Relaxed surfaces of Li4C3N2 (P4/mmm)

Miller indices refer to the conventional cell with roughly a = 3.7 Å, c = 7.9 Å. A slab's termination, or an adsorbate's site, needn't be the most stable one. Unless it was free, the lattice is the bulk crystal's, which may come from another functional.

A (101) slab (12 C, 16 Li and 8 N atoms), relaxed in r2SCAN with the first 18 atoms held:
36
Lattice="3.7785 0 0 0 8.5836 0 0 0 26.1086" pbc="T T F"
Li 1.889 3.349 10.423
Li 0 7.997 10.597
N 0 4.153 10.817
C 1.889 0.408 11.085
C 0 5.257 11.358
C 1.889 1.523 11.631
N 0 6.361 11.899
Li 0 2.518 12.119
Li 1.889 7.165 12.293
Li 1.889 1.686 13.815
Li 0 6.333 13.99
N 0 2.49 14.209
C 1.889 7.328 14.477
C 0 3.594 14.751
C 1.889 8.443 15.024
N 0 4.698 15.292
Li 0 0.854 15.512
Li 1.889 5.502 15.686
Li 1.889 5.379 7.108
N 0 6.016 7.453
Li 0 1.474 7.748
C 1.889 3.498 8.028
C 0 7.12 7.979
C 1.889 2.265 8.179
N 0 8.223 8.528
Li 0 4.377 8.678
Li 1.889 0.308 8.958
Li 1.889 8.543 17.151
Li 0 4.474 17.43
N 0 0.628 17.58
C 1.889 6.585 17.93
C 0 1.731 18.13
C 1.889 5.353 18.081
Li 0 7.377 18.361
N 0 2.835 18.656
Li 1.889 3.472 19.001
